Relaxed structures: Fm-3m YH2(110) on Pnma Ni2Ge(001)

1 cell of YH2(110) on 1 of Ni2Ge(001), with [1-10] along [010]; the film is strained by +3.1% and −2.6% in the plane and +0.5% along its normal. The learned potential PET-MAD placed the film on the substrate, for up to three pairs of terminations. DFT then relaxed up to 6 Å on each side of the interface, with the rest of the substrate held and the rest of the film rigid, and the same atoms of each slab alone.

The interface (8 Ge, 14 H, 16 Ni and 7 Y atoms), relaxed in r2SCAN+rVV10:
45
Lattice="3.7867 0 0 0 5.0554 0 0 0 40.32" pbc="T T F"
Ge 2.839 0.935 7.197
Ni 2.838 3.397 7.644
Ni 0.946 1.75 8.379
Ge 0.946 4.139 8.701
Ni 2.84 0.259 9.553
Ni 2.84 2.771 10.07
Ge 0.947 1.485 10.737
Ni 0.946 4.196 11.102
Ni 2.84 0.862 12.007
Ge 2.84 3.592 12.37
Ni 0.947 2.302 13.053
Ni 0.947 4.83 13.649
Ge 2.84 1.064 14.331
Ni 2.84 3.397 14.712
Ni 0.947 1.656 15.585
Ge 0.947 3.991 15.953
Ni 2.84 0.235 16.654
Ni 2.84 2.757 17.225
Ge 0.947 1.47 17.944
Ni 0.947 4.163 18.263
Ni 2.84 0.908 19.194
Ge 2.84 3.63 19.681
Ni 0.947 2.309 20.203
Ni 0.947 4.828 20.568
H 0.946 2.449 21.883
Y 2.84 1.244 22.024
H 0.946 0.019 22.124
H 2.84 2.554 23.817
H 2.84 4.987 23.835
Y 0.947 3.757 23.86
Y 2.84 1.233 25.662
H 0.947 2.484 25.69
H 0.947 5.027 25.685
H 2.841 2.506 27.533
Y 0.947 3.759 27.532
H 2.839 5.011 27.53
Y 2.841 1.23 29.361
H 0.945 2.497 29.373
H 0.946 5.021 29.376
H 2.844 2.52 31.215
H 2.84 4.998 31.211
Y 0.95 3.758 31.268
Y 2.85 1.228 32.883
H 0.958 0.041 33.164
H 0.953 2.42 33.165

The slab of Pnma Ni2Ge(001) alone (8 Ge and 16 Ni atoms), relaxed in r2SCAN+rVV10:
24
Lattice="3.7867 0 0 0 5.0554 0 0 0 26.88" pbc="T T F"
Ge 2.839 0.935 6.806
Ni 2.838 3.397 7.253
Ni 0.946 1.75 7.988
Ge 0.946 4.139 8.31
Ni 2.84 0.259 9.162
Ni 2.84 2.771 9.679
Ge 0.947 1.485 10.346
Ni 0.946 4.196 10.71
Ni 2.84 0.862 11.616
Ge 2.84 3.592 11.979
Ni 0.947 2.302 12.662
Ni 0.947 4.83 13.258
Ge 2.84 1.064 13.94
Ni 2.84 3.397 14.321
Ni 0.947 1.676 15.172
Ge 0.947 4.016 15.559
Ni 2.841 0.281 16.282
Ni 2.842 2.8 16.82
Ge 0.949 1.494 17.527
Ni 0.948 4.184 17.852
Ni 2.843 0.937 18.824
Ge 2.843 3.688 19.485
Ni 0.95 2.343 19.679
Ni 0.95 5.011 20.066

The strained slab of Fm-3m YH2(110) alone (14 H and 7 Y atoms), relaxed in r2SCAN+rVV10:
21
Lattice="3.7867 0 0 0 5.0554 0 0 0 25.6" pbc="T T F"
H 0.953 0.021 7.2
H 0.953 2.432 7.2
Y 2.846 1.227 7.431
H 2.845 2.532 9.106
Y 0.952 3.755 9.07
H 2.845 4.978 9.107
Y 2.843 1.227 10.95
H 0.95 2.485 10.963
H 0.95 5.025 10.962
H 2.843 2.502 12.803
Y 0.949 3.755 12.801
H 2.841 5.007 12.8
Y 2.843 1.226 14.631
H 0.947 2.493 14.643
H 0.948 5.017 14.646
H 2.845 2.515 16.485
Y 0.952 3.754 16.538
H 2.842 4.994 16.481
Y 2.852 1.224 18.153
H 0.96 0.037 18.433
H 0.955 2.416 18.434

The interface (8 Ge, 14 H, 16 Ni and 7 Y atoms), relaxed in r2SCAN+rVV10:
45
Lattice="3.7867 0 0 0 5.0554 0 0 0 40.32" pbc="T T F"
Ni 0.951 1.645 7.2
Ge 0.949 4.091 7.301
Ni 2.841 0.263 8.182
Ni 2.841 2.823 8.488
Ge 0.947 1.541 9.423
Ni 0.947 4.196 9.713
Ni 2.842 0.865 10.621
Ge 2.842 3.58 10.94
Ni 0.948 2.318 11.711
Ni 0.947 4.83 12.255
Ge 2.84 1.064 12.937
Ni 2.84 3.397 13.318
Ni 0.947 1.658 14.178
Ge 0.947 3.991 14.559
Ni 2.84 0.219 15.245
Ni 2.839 2.745 15.832
Ge 0.945 1.468 16.547
Ni 0.945 4.167 16.888
Ni 2.838 0.897 17.747
Ge 2.838 3.581 18.153
Ni 0.945 2.322 18.956
Ni 0.945 4.874 19.314
Ge 2.838 0.986 20.127
Ni 2.838 3.542 20.458
Y 0.944 2.121 21.991
H 2.836 3.423 22.02
H 2.837 1.749 23.276
H 0.944 0.721 23.778
H 0.944 3.416 23.786
Y 2.837 4.685 23.795
H 2.837 0.862 25.644
H 2.837 3.37 25.614
Y 0.943 2.111 25.667
H 0.942 0.833 27.475
H 0.944 3.383 27.478
Y 2.837 4.636 27.477
H 2.836 0.843 29.321
Y 0.944 2.107 29.306
H 2.835 3.374 29.318
H 0.943 0.82 31.156
H 0.947 3.397 31.16
Y 2.84 4.636 31.213
Y 0.953 2.106 32.828
H 2.848 0.918 33.109
H 2.843 3.297 33.11

The slab of Pnma Ni2Ge(001) alone (8 Ge and 16 Ni atoms), relaxed in r2SCAN+rVV10:
24
Lattice="3.7867 0 0 0 5.0554 0 0 0 26.88" pbc="T T F"
Ni 0.951 1.645 6.886
Ge 0.949 4.091 6.987
Ni 2.841 0.263 7.868
Ni 2.841 2.823 8.174
Ge 0.947 1.541 9.11
Ni 0.947 4.196 9.399
Ni 2.842 0.865 10.308
Ge 2.842 3.58 10.626
Ni 0.948 2.318 11.398
Ni 0.947 4.83 11.941
Ge 2.84 1.064 12.623
Ni 2.84 3.397 13.004
Ni 0.947 1.658 13.864
Ge 0.947 3.991 14.245
Ni 2.84 0.22 14.93
Ni 2.841 2.738 15.522
Ge 0.948 1.477 16.241
Ni 0.946 4.193 16.587
Ni 2.84 0.851 17.461
Ge 2.841 3.509 17.776
Ni 0.946 2.197 18.699
Ni 0.946 4.759 19.032
Ge 2.84 0.956 19.881
Ni 2.839 3.377 20.001

The interface (8 Ge, 14 H, 16 Ni and 7 Y atoms), relaxed in r2SCAN+rVV10:
45
Lattice="3.7867 0 0 0 5.0554 0 0 0 40.32" pbc="T T F"
Ni 2.838 0.05 7.292
Ni 2.838 2.7 7.717
Ge 0.946 1.385 7.884
Ni 0.946 4.139 8.552
Ni 2.845 0.848 9.512
Ge 2.84 3.575 9.848
Ni 0.949 2.26 10.537
Ni 0.947 4.797 11.091
Ge 2.84 1.056 11.809
Ni 2.84 3.397 12.186
Ni 0.947 1.658 13.046
Ge 0.947 3.991 13.427
Ni 2.84 0.226 14.11
Ni 2.84 2.753 14.706
Ge 0.948 1.454 15.387
Ni 0.948 4.172 15.776
Ni 2.842 0.854 16.628
Ge 2.843 3.584 17.034
Ni 0.95 2.293 17.701
Ni 0.952 4.79 18.327
Ge 2.846 1.022 18.956
Ni 2.847 3.361 19.411
Ni 0.953 1.681 20.176
Ge 0.954 3.974 20.609
H 0.955 1.734 21.76
Y 2.848 0.554 21.974
H 0.956 0.444 23.536
H 2.85 1.93 23.682
Y 0.957 3.106 23.686
H 2.85 4.215 23.69
Y 2.854 0.542 25.532
H 0.96 1.811 25.539
H 0.96 4.326 25.551
H 2.855 1.813 27.36
Y 0.96 3.066 27.358
H 2.853 4.317 27.357
Y 2.854 0.536 29.188
H 0.959 1.804 29.199
H 0.96 4.328 29.203
H 2.857 1.826 31.042
H 2.854 4.305 31.038
Y 0.964 3.065 31.095
Y 2.864 0.535 32.71
H 0.967 1.726 32.991
H 0.971 4.403 32.99

The slab of Pnma Ni2Ge(001) alone (8 Ge and 16 Ni atoms), relaxed in r2SCAN+rVV10:
24
Lattice="3.7867 0 0 0 5.0554 0 0 0 26.88" pbc="T T F"
Ni 2.838 0.05 6.806
Ni 2.838 2.7 7.231
Ge 0.946 1.385 7.398
Ni 0.946 4.139 8.066
Ni 2.845 0.848 9.027
Ge 2.84 3.575 9.363
Ni 0.949 2.26 10.052
Ni 0.947 4.797 10.605
Ge 2.84 1.056 11.323
Ni 2.84 3.397 11.701
Ni 0.947 1.658 12.561
Ge 0.947 3.991 12.941
Ni 2.84 0.226 13.624
Ni 2.84 2.753 14.22
Ge 0.947 1.452 14.912
Ni 0.947 4.185 15.272
Ni 2.84 0.88 16.189
Ge 2.84 3.586 16.536
Ni 0.947 2.297 17.193
Ni 0.946 4.803 17.779
Ge 2.839 0.953 18.583
Ni 2.839 3.325 18.875
Ni 0.946 1.706 19.628
Ge 0.946 4.103 20.107
